Relaxed crystal structures

ZrO2 (Pca21), relaxed in r2SCAN:
{"group": "Pca2_1", "cell": {"a": 5.287, "b": 5.073, "c": 5.098}, "sites": [["Zr", "4a", 0.0306, 0.2665, 0.25], ["O", "4a", 0.3659, 0.0678, 0.1084], ["O", "4a", 0.2295, 0.5364, 0.0012]]}

ScZr2O3 (P-62m), relaxed in r2SCAN:
{"group": "P-62m", "cell": {"a": 5.285, "c": 3.162}, "sites": [["Sc", "1a", 0, 0, 0], ["Zr", "2d", "1/3", "2/3", 0.5], ["O", "3f", 0.3998, 0, 0]]}

ScZrO3 (R32), relaxed in r2SCAN:
{"group": "R32", "cell": {"a": 5.466, "c": 14.248}, "sites": [["Zr", "6c", 0, 0, 0.0985], ["Sc", "6c", 0, 0, 0.3954], ["O", "9d", 0.3134, 0, 0], ["O", "9e", 0.7022, 0, 0.5]]}
